Relaxed structures from a DFT study of randomly placed P atoms on Si sites in NiSi2 (Fm-3m); 5.8 per 100 lattice sites, or 9% of the Si sites

They can include metastable forms, forms that only their symmetry keeps from distorting, and reference structures, such as a clean host or a free molecule. Many lattices were held, and may come from another functional. Learned potentials proposed many of the starting structures, and made any amorphous part.

A periodic cell (69 Ni, 12 P and 126 Si atoms), relaxed in PBEsol with the lattice free:
207
Lattice="5.3847 -8.0913 8.0788 -10.821 -8.1325 -2.6995 8.0821 -8.0942 -10.7779" pbc="T T T"
Si -1.41 -14.878 -12.115
Ni -0.034 -16.22 -10.774
Ni -2.734 -13.523 -10.77
Ni 2.654 -13.516 -10.754
Ni 5.362 -10.797 -10.788
Si 6.721 -9.461 -9.455
Si -1.384 -17.586 -9.444
Si 1.316 -17.562 -9.425
Si -4.079 -14.923 -9.438
Si -1.383 -14.898 -9.416
Si 1.318 -14.873 -9.432
Si 4.013 -14.862 -9.428
P -1.33 -12.179 -9.424
Si 1.342 -12.16 -9.416
Si 4.02 -12.159 -9.415
Si 6.682 -12.149 -9.436
Si 4.025 -9.458 -9.431
Ni -0.027 -18.909 -8.073
Ni -2.73 -16.261 -8.082
Ni 2.674 -16.219 -8.087
Ni -5.418 -13.554 -8.099
Ni -0.013 -13.542 -8.071
Ni 5.357 -13.515 -8.081
Ni -2.72 -10.833 -8.093
Ni 2.689 -10.809 -8.08
Ni 8.067 -10.788 -8.092
Ni 5.384 -8.118 -8.097
Si 6.732 -12.166 -6.752
Si 1.31 -20.27 -6.737
Si -1.38 -17.579 -6.728
Si 1.313 -17.556 -6.743
Si 4.021 -17.569 -6.742
Si -4.073 -14.887 -6.741
Si -1.393 -14.881 -6.74
Si 1.323 -14.872 -6.735
Si 4.014 -14.868 -6.739
Si 6.695 -14.865 -6.731
Si -6.744 -12.218 -6.738
Si -4.077 -12.177 -6.717
Si -1.377 -12.209 -6.704
Si 1.315 -12.157 -6.742
Si 4.026 -12.159 -6.731
Si 9.426 -12.109 -6.7
Si -4.062 -9.476 -6.744
P -1.386 -9.471 -6.744
Si 1.361 -9.459 -6.729
Si 4.038 -9.459 -6.743
Si 6.735 -9.458 -6.74
Si 4.048 -6.76 -6.74
Ni 2.659 -18.906 -5.413
Ni -0.039 -16.215 -5.392
Ni 5.36 -16.225 -5.387
Ni -2.74 -13.54 -5.367
Ni 2.669 -13.509 -5.402
Ni 8.067 -13.504 -5.378
Ni -5.435 -10.821 -5.381
Ni -0.027 -10.81 -5.378
Ni 5.388 -10.812 -5.397
Ni -2.703 -8.112 -5.398
Ni 2.702 -8.109 -5.389
Si 1.308 -20.261 -4.075
Si 3.993 -20.256 -4.061
Si -1.391 -17.574 -4.053
Si 1.31 -14.852 -4.059
Si 4.02 -14.852 -4.051
Si 6.718 -14.865 -4.05
Si 12.118 -14.827 -4.054
Si 1.322 -12.162 -4.051
Si 4.026 -12.162 -4.059
Si -4.077 -9.487 -4.054
Si 1.321 -9.45 -4.053
Si -1.343 -6.739 -4.053
Si 4.037 -6.746 -4.054
Si 6.663 -20.276 -4.042
Si 1.312 -17.565 -4.047
Si 4.001 -17.564 -4.05
Si 6.717 -17.563 -4.028
Si 9.407 -17.51 -4.048
Si -4.097 -14.883 -4.047
Si -1.378 -14.873 -4.034
Si 9.417 -14.849 -4.005
Si -6.8 -12.175 -4.05
Si -4.088 -12.17 -4.045
Si -1.386 -12.164 -4.047
Si 6.736 -12.156 -4.043
Si 9.431 -12.148 -4.048
Si -9.485 -9.487 -4.049
Si -6.793 -9.493 -4
Si -1.379 -9.456 -4.009
Si 4.041 -9.458 -4.048
Si 6.729 -9.459 -4.044
P -4.078 -6.823 -4.043
Si 1.336 -6.786 -4.04
P 1.343 -4.028 -4.038
Ni -0.053 -18.919 -2.714
Ni 5.362 -18.901 -2.703
Ni -2.739 -16.221 -2.707
Ni 2.651 -16.186 -2.724
Ni 8.05 -16.196 -2.676
Ni 13.45 -16.179 -2.704
Ni -5.432 -13.521 -2.709
Ni -0.026 -13.51 -2.7
Ni 5.379 -13.505 -2.705
Ni 10.776 -13.49 -2.693
Ni -8.15 -10.844 -2.677
Ni -2.741 -10.824 -2.698
Ni 2.678 -10.811 -2.724
Ni 8.085 -10.8 -2.698
Ni -5.438 -8.15 -2.685
Ni -0.028 -8.105 -2.685
Ni 5.38 -8.094 -2.708
Ni -2.735 -5.414 -2.712
Ni 2.682 -5.416 -2.694
P 1.267 -20.26 -1.352
Si -1.39 -17.57 -1.376
Si 1.316 -17.543 -1.366
Si 4.007 -17.52 -1.382
Si -1.388 -14.863 -1.357
Si 1.316 -14.861 -1.353
Si 4.025 -14.868 -1.368
Si -4.066 -14.848 -1.36
Si 9.423 -14.849 -1.354
Si -4.083 -12.166 -1.352
Si -1.368 -12.152 -1.37
Si 1.328 -12.153 -1.36
Si 6.735 -12.158 -1.365
Si 4.036 -12.148 -1.369
Si 1.331 -9.463 -1.382
Si 4.027 -9.456 -1.373
Si 6.741 -9.436 -1.36
Si 1.322 -6.753 -1.357
Si -1.391 -6.742 -1.359
Si 4.036 -6.747 -1.355
Si -1.358 -4.052 -1.379
Si 1.321 -4.046 -1.356
Si 6.703 -17.555 -1.341
Si 6.712 -14.852 -1.335
Si 12.123 -14.828 -1.335
Si -6.752 -12.173 -1.343
Si 9.429 -12.147 -1.346
Si -6.788 -9.483 -1.348
Si -4.07 -9.465 -1.341
Si -1.38 -9.464 -1.346
Si -9.48 -9.443 -1.349
Si -6.769 -6.773 -1.343
Si -4.084 -6.794 -1.327
P -4.074 -4.076 -1.297
Ni -0.042 -16.213 -0.02
Ni 5.369 -16.195 0.009
Ni -2.727 -13.502 -0.007
Ni 2.699 -13.513 -0.043
Ni 8.081 -13.506 -0.011
Ni -5.427 -10.809 -0.001
Ni -0.019 -10.8 -0.014
Ni 5.397 -10.793 -0.031
Ni -2.719 -8.108 0.002
Ni 2.694 -8.106 -0.037
Ni -0.04 -5.4 -0.016
P -1.391 -17.559 1.339
Si -4.07 -14.859 1.336
Si 1.328 -14.86 1.304
Si 6.724 -14.845 1.349
Si -6.783 -12.17 1.339
Si -4.1 -12.162 1.35
Si 1.369 -12.184 1.31
Si 4.041 -12.136 1.317
Si 6.745 -12.131 1.313
Si 9.403 -12.143 1.349
Si -4.062 -9.474 1.343
P 1.326 -9.432 1.316
Si 4.082 -9.421 1.319
Si 6.737 -9.435 1.343
Si -1.364 -6.759 1.346
Si 1.337 -6.751 1.309
Si 4.021 -6.737 1.328
P 1.323 -4.061 1.341
Si -1.371 -14.86 1.358
Si 4.036 -14.807 1.357
P -1.358 -12.165 1.352
Si -1.39 -9.426 1.361
Ni 2.704 -10.757 2.637
Ni -2.743 -16.224 2.697
Ni -5.424 -13.519 2.69
Ni -0.016 -13.514 2.693
Ni 5.401 -13.463 2.691
Ni -2.727 -10.822 2.702
Ni 8.082 -10.778 2.697
Ni -0.015 -8.099 2.706
Ni 5.398 -8.048 2.665
Ni 2.695 -5.376 2.691
Si -4.092 -14.882 4.036
Si -1.41 -14.865 4.04
Si -4.075 -12.174 4.033
P 1.333 -12.079 3.954
Si 4.001 -12.127 4.02
Si -1.355 -9.479 4.044
Si 4.03 -9.411 4.006
Si 6.695 -9.393 4.034
P 1.341 -6.746 4.028
Si 4.063 -6.726 4.032
Si -1.404 -12.183 4.092
Si 1.333 -9.462 4.077
Ni -2.778 -13.544 5.399
Ni -0.034 -10.816 5.421
Ni 5.359 -10.77 5.368
Ni 2.697 -8.08 5.39
Si 4.021 -9.441 6.724

A periodic cell (69 Ni, 12 P and 126 Si atoms), relaxed in PBEsol with the lattice free:
207
Lattice="8.084 8.0941 -5.3733 -10.8167 8.1181 -2.7077 0.01 8.1088 13.4702" pbc="T T T"
Ni -2.725 16.202 -8.074
Si -4.083 14.862 -6.738
Si -1.371 14.859 -6.731
Ni -0.032 10.82 -5.406
Ni -2.731 13.529 -5.38
Si -4.058 9.471 -4.053
Si 1.3 9.467 -4.073
Si 1.322 14.859 -4.051
Si 4.04 6.717 -4.027
P 4.034 9.445 -4.02
Si 6.775 9.449 -4.026
Si -1.352 9.468 -4.038
Si -6.767 12.164 -4.045
Si -4.065 12.17 -4.041
Si -1.368 12.172 -4.048
Si 1.331 12.15 -4.011
Si 4.022 12.178 -4.034
Si -4.079 14.875 -4.049
Si -1.373 14.869 -4.043
Ni 2.694 5.39 -2.669
Ni -5.404 8.123 -2.709
Ni -0.017 8.106 -2.682
Ni 5.402 8.098 -2.696
Ni -8.114 10.818 -2.687
Ni -2.718 10.816 -2.708
Ni 2.688 10.808 -2.682
Ni -5.421 13.511 -2.71
Ni -0.025 13.524 -2.696
Ni -2.72 16.212 -2.699
Si -6.761 6.792 -1.357
Si -4.061 6.758 -1.362
Si -6.757 9.469 -1.363
Si -4.056 9.459 -1.353
Si -1.401 9.458 -1.352
Si -6.764 12.166 -1.351
Si -4.063 12.169 -1.362
Si -1.366 12.161 -1.359
Si 1.335 12.19 -1.35
Si -4.072 14.863 -1.357
Si -1.367 14.866 -1.352
Si -4.02 4.048 -1.346
Si -1.356 4.045 -1.343
Si 1.346 4.04 -1.33
Si 1.336 6.725 -1.333
Si -1.354 6.757 -1.331
Si 4.041 6.759 -1.343
Si 6.734 9.45 -1.323
Si -9.469 9.471 -1.349
P 1.342 9.451 -1.338
Si 4.07 9.451 -1.333
Si 4.033 12.143 -1.322
Si 1.331 14.859 -1.339
Si -4.034 17.578 -1.347
Si -1.374 17.557 -1.335
Ni -2.689 2.7 0.017
Ni -5.41 5.418 -0.017
Ni -0.017 5.386 0.011
Ni -8.111 8.134 -0.014
Ni -2.725 8.098 0.006
Ni 2.678 8.09 0.003
Ni -5.405 10.807 -0.018
Ni -0.03 10.818 -0.021
Ni 5.395 10.805 0.031
Ni -2.709 13.511 -0.013
Ni 2.682 13.52 0.01
Ni -5.399 16.234 -0.032
Ni -0.012 16.209 0.004
Ni -2.712 18.921 0.008
Si -4.064 6.747 1.344
Si 4.036 6.727 1.318
Si -1.365 6.752 1.348
Si -9.465 9.468 1.335
Si -6.759 9.466 1.338
Si -4.063 9.464 1.335
Si -1.368 9.458 1.343
Si 1.295 9.458 1.348
Si -6.772 12.135 1.331
Si 1.335 12.149 1.345
Si -4.074 12.176 1.333
Si -1.362 12.165 1.331
P -6.77 14.877 1.269
Si -4.048 14.875 1.322
Si -1.368 14.86 1.342
Si -1.374 17.54 1.348
P -1.366 20.285 1.302
Si -1.358 4.047 1.368
Si 1.343 4.052 1.353
Si 1.331 6.752 1.362
P 4.031 9.454 1.359
Si 6.727 12.139 1.387
Si -9.468 12.165 1.35
Si 4.034 12.185 1.361
Si 1.341 14.875 1.356
Si 4.03 14.862 1.376
Si -4.072 17.572 1.355
Si 1.324 17.578 1.358
Ni 0.008 2.708 2.712
Ni -2.709 5.408 2.698
Ni 2.685 5.377 2.688
Ni -5.41 8.111 2.68
Ni -0.043 8.098 2.704
Ni -8.119 10.796 2.686
Ni -2.726 10.826 2.674
Ni 2.688 10.824 2.709
Ni -5.424 13.523 2.66
Ni -0.012 13.519 2.68
Ni 5.386 13.508 2.718
Ni -2.717 16.2 2.692
Ni 2.674 16.227 2.712
Ni -0.041 18.922 2.684
Ni -2.732 21.605 2.719
Si -1.367 4.048 4.047
Si 1.299 6.709 4.042
Si -4.056 6.76 4.031
P 1.351 9.436 4.04
Si -6.758 9.462 4.026
Si -4.052 9.452 4.028
Si -1.401 9.463 4.035
Si -6.757 12.146 4.022
Si -1.349 12.146 4.026
Si -9.452 12.177 4.008
Si -4.07 12.183 4.015
Si 1.339 12.187 4.038
Si -4.043 14.848 4.038
P -6.772 14.869 4.02
Si -1.362 14.853 4.034
Si -1.374 17.534 4.045
Si -6.783 17.58 4.043
Si -4.073 17.557 4.036
Si 1.282 17.586 4.044
Si -1.363 6.744 4.055
Si 4.078 9.481 4.074
Si 4.041 12.146 4.064
Si 6.721 12.151 4.065
Si 4.034 14.833 4.059
Si 6.748 14.838 4.071
Si 1.343 14.857 4.052
Si -4.094 20.255 4.057
P -1.378 20.261 4.101
Ni -0.033 5.376 5.404
Ni -2.709 8.093 5.388
Ni 2.693 8.083 5.37
Ni -5.396 10.8 5.353
Ni -0.004 10.797 5.375
Ni 5.393 10.812 5.421
Ni -8.098 13.522 5.365
Ni -2.682 13.488 5.379
Ni 2.689 13.497 5.41
Ni -5.4 16.214 5.382
Ni -0.018 16.188 5.394
Ni 5.396 16.187 5.406
Ni -2.731 18.892 5.402
Ni 2.696 18.911 5.383
Ni -0.012 21.617 5.405
Si 1.321 6.749 6.731
Si -1.353 6.758 6.741
Si 1.356 9.441 6.725
Si -4.053 9.468 6.699
Si -1.361 9.457 6.735
Si -1.343 12.148 6.73
Si 1.334 12.146 6.742
Si -6.718 12.153 6.714
Si -4.057 12.164 6.721
Si 6.749 14.845 6.75
Si -9.487 14.871 6.728
Si -4.004 14.873 6.718
Si -1.36 14.855 6.741
Si 1.347 14.86 6.745
Si 1.347 17.529 6.735
Si -6.722 17.608 6.727
Si -4.064 17.554 6.741
Si -1.353 17.566 6.729
Si 4.041 17.559 6.747
Si -4.06 20.278 6.731
P 1.344 20.264 6.724
Si 4.038 12.151 6.755
P -6.761 14.884 6.771
Si 4.043 14.85 6.755
Si -1.404 20.269 6.759
Ni -0.018 8.108 8.082
Ni -2.712 10.828 8.076
Ni 2.69 10.821 8.098
Ni -0.011 13.522 8.082
Ni 5.392 13.495 8.096
Ni -5.374 13.554 8.06
Ni -2.686 16.231 8.091
Ni 2.693 16.192 8.102
Ni -8.107 16.26 8.083
Ni -5.388 18.94 8.083
P -4.04 9.464 9.438
Si -1.356 9.466 9.429
P 1.344 9.452 9.434
Si -6.715 12.178 9.377
Si -4.05 12.218 9.419
Si -1.348 12.157 9.433
Si 1.343 12.195 9.437
Si -9.443 14.894 9.42
Si -6.755 14.879 9.437
Si -4.034 14.879 9.429
Si -1.342 14.877 9.434
Si -6.749 17.588 9.42
Si 4.046 12.149 9.451
Si 1.348 14.859 9.453
Ni 0.008 10.809 10.791
Ni -2.676 13.524 10.779
Si -1.343 9.449 12.131
Si 1.364 9.459 12.16

A periodic cell (69 Ni, 12 P and 126 Si atoms), relaxed in PBEsol with the lattice free:
207
Lattice="-2.7017 -13.4485 0.0006 -10.833 2.6952 -8.1024 5.4063 -2.6896 -13.4885" pbc="T T T"
Si -6.788 -4.035 -20.258
Si -6.775 -12.118 -20.235
Si -6.778 -9.406 -20.234
Si -6.768 -6.726 -20.204
Si -4.101 -1.356 -20.249
Ni -5.414 -13.455 -18.903
Ni -8.13 -10.763 -18.889
Ni -5.415 -8.081 -18.883
Ni -2.75 -5.403 -18.883
Ni -5.441 -2.713 -18.894
Si -4.094 -1.356 -17.575
Si -9.479 -12.107 -17.532
Si -6.765 -12.12 -17.548
Si -4.06 -12.09 -17.54
Si -6.774 -9.42 -17.54
Si -4.068 -9.445 -17.537
Si -6.81 -6.732 -17.548
P -4.078 -6.74 -17.536
Si -1.331 -6.721 -17.542
Si -6.776 -4.051 -17.541
Si -1.389 -4.06 -17.535
Si -4.068 -4 -17.528
Si -6.78 -1.35 -17.544
P -1.37 -1.337 -17.466
Ni -2.682 -13.443 -16.183
Ni -5.427 -10.765 -16.191
Ni -0.023 -10.748 -16.19
Ni -8.131 -8.081 -16.184
Ni -2.712 -8.068 -16.194
Ni -5.43 -5.403 -16.197
Ni -0.024 -5.373 -16.181
Ni -8.125 -2.706 -16.195
Ni -2.711 -2.688 -16.154
Ni -5.422 -0.01 -16.198
Si -4.072 -9.414 -14.854
Si -1.371 -9.405 -14.85
Si -9.481 -6.716 -14.853
Si -6.764 -4.039 -14.854
Si 1.319 -4.022 -14.874
Si -1.332 -14.795 -14.836
Si -9.444 -12.103 -14.845
Si -6.773 -12.078 -14.84
Si -4.067 -12.114 -14.849
Si -1.359 -12.095 -14.844
Si 1.355 -12.086 -14.845
Si -9.485 -9.416 -14.833
Si -6.771 -9.417 -14.844
Si 1.314 -9.414 -14.837
Si -6.773 -6.733 -14.843
Si -4.063 -6.73 -14.809
Si -1.373 -6.718 -14.84
Si 1.349 -6.712 -14.836
Si -4.072 -4.076 -14.845
Si -1.36 -4.026 -14.817
Si -6.812 -1.342 -14.839
P -4.071 -1.346 -14.841
Si -1.311 -1.346 -14.801
Ni -5.423 -13.454 -13.499
Ni 0.003 -13.414 -13.489
Ni -2.724 -10.756 -13.509
Ni 2.703 -10.756 -13.485
Ni -8.123 -10.746 -13.486
Ni -5.417 -8.082 -13.494
Ni -0.015 -8.06 -13.506
Ni -8.133 -5.371 -13.509
Ni -2.72 -5.383 -13.474
Ni 2.69 -5.365 -13.485
Ni -5.42 -2.693 -13.498
Ni 0.014 -2.683 -13.467
Ni -8.143 0.012 -13.491
Si -9.481 -12.097 -12.151
Si -6.777 -12.115 -12.156
Si -4.076 -12.107 -12.163
Si -1.36 -9.413 -12.178
Si -6.775 -6.723 -12.181
Si -6.772 -4.032 -12.152
Si -6.776 -1.335 -12.164
Si 1.351 -14.795 -12.149
Si -1.344 -14.748 -12.135
Si -1.364 -12.082 -12.144
Si 1.355 -12.093 -12.127
Si -9.461 -9.399 -12.135
Si -6.777 -9.405 -12.139
Si -4.06 -9.414 -12.145
Si 1.339 -9.412 -12.146
Si -9.47 -6.704 -12.125
Si -4.067 -6.734 -12.132
Si -1.346 -6.711 -12.139
Si 1.346 -6.745 -12.145
Si -9.481 -4.025 -12.147
Si -4.072 -4.029 -12.142
Si -1.389 -4.026 -12.137
P 1.362 -4.023 -12.14
Si 4.082 -4.035 -12.106
Si -9.492 -1.327 -12.141
Si -4.07 -1.345 -12.115
Si -1.365 -1.343 -12.141
Ni -2.727 -13.43 -10.804
Ni -5.432 -10.776 -10.824
Ni -0.003 -10.758 -10.787
Ni -10.814 -10.737 -10.795
Ni -8.119 -8.055 -10.783
Ni -2.691 -8.059 -10.806
Ni 2.697 -8.069 -10.796
Ni -10.849 -5.36 -10.801
Ni -5.423 -5.382 -10.808
Ni 0.008 -5.355 -10.794
Ni -8.12 -2.668 -10.811
Ni -2.714 -2.681 -10.781
Ni 2.712 -2.683 -10.784
Ni -5.433 -0.001 -10.795
Si -6.775 -12.107 -9.456
Si -4.062 -12.08 -9.45
Si -6.776 -9.452 -9.451
Si -4.104 -9.408 -9.496
P -1.355 -9.4 -9.45
Si -1.347 -6.672 -9.451
Si 1.349 -6.719 -9.454
Si -9.436 -4.037 -9.46
Si -6.765 -4 -9.452
Si -4.071 -4.035 -9.472
Si -9.49 -1.342 -9.456
Si 1.347 -1.337 -9.482
Si -6.78 1.34 -9.475
Si -1.36 -12.13 -9.434
Si 1.341 -12.111 -9.437
Si -12.183 -9.413 -9.45
Si -9.471 -9.401 -9.439
Si 1.376 -9.416 -9.437
Si -9.522 -6.718 -9.45
P -6.761 -6.727 -9.448
Si -4.024 -6.719 -9.443
Si -1.341 -4.007 -9.44
Si 1.359 -4.024 -9.402
Si -6.767 -1.35 -9.44
Si -4.074 -1.346 -9.439
Si -1.354 -1.335 -9.442
Si -9.444 1.346 -9.447
Ni 0.002 -13.454 -8.086
Ni -8.132 -10.771 -8.112
Ni -2.707 -10.732 -8.107
Ni -10.839 -8.074 -8.083
Ni -5.432 -8.073 -8.111
Ni 0 -8.055 -8.103
Ni -8.112 -5.399 -8.116
Ni -2.69 -5.348 -8.095
Ni -10.831 -2.699 -8.113
Ni -5.415 -2.689 -8.081
Ni 0.009 -2.666 -8.084
Ni -8.128 -0.025 -8.102
Ni -2.717 0.009 -8.114
Si -4.037 -12.127 -6.767
Si -1.346 -12.047 -6.752
Si -6.801 -9.414 -6.757
P -4.052 -9.393 -6.773
Si -9.468 -6.724 -6.751
Si -4.062 -6.721 -6.761
Si -1.359 -6.719 -6.754
Si -9.483 -4.053 -6.798
P -4.06 -4.033 -6.751
Si -9.488 -1.365 -6.752
Si -1.398 -1.345 -6.751
P -6.775 1.339 -6.803
Si -6.738 -12.085 -6.744
Si -9.471 -9.389 -6.747
Si -1.311 -9.408 -6.709
Si -6.753 -6.721 -6.72
Si 1.347 -6.731 -6.747
Si 1.355 -4.064 -6.743
Si -6.809 -4.045 -6.742
Si -1.32 -4.018 -6.739
Si -6.782 -1.382 -6.725
Si -4.087 -1.29 -6.736
P 1.36 -1.339 -6.74
Ni -2.688 -13.445 -5.416
Ni 0.029 -10.75 -5.365
Ni -5.369 -10.741 -5.419
Ni -8.112 -8.059 -5.391
Ni -2.712 -8.073 -5.405
Ni -5.395 -5.365 -5.393
Ni 0.005 -5.383 -5.393
Ni -2.739 -2.692 -5.4
Ni -5.432 0.024 -5.378
Si -6.712 -12.086 -4.06
Si -4.033 -12.1 -4.067
Si -1.342 -12.107 -4.05
Si -6.75 -9.416 -4.063
Si -6.762 -6.708 -4.055
Si -4.054 -6.723 -4.052
Si -1.365 -6.726 -4.084
Si -4.077 -1.331 -4.052
Si -1.35 -1.346 -4.098
Si -4.051 -9.405 -4.017
Si -1.354 -9.402 -4.047
Si -4.058 -4.033 -4.001
Si -1.365 -4.031 -4.046
Si 1.345 -1.335 -4.01
Ni -2.692 -10.761 -2.701
Ni -2.707 -5.391 -2.69
Ni -0.014 -2.681 -2.69
Ni -2.685 0.008 -2.718
P -1.359 -6.72 -1.352
P -1.364 -1.339 -1.35
Si -4.051 -12.066 -1.348
Si -1.352 -9.446 -1.338
Si -1.363 -4.031 -1.339
Ni 0.002 -0.001 -0.011
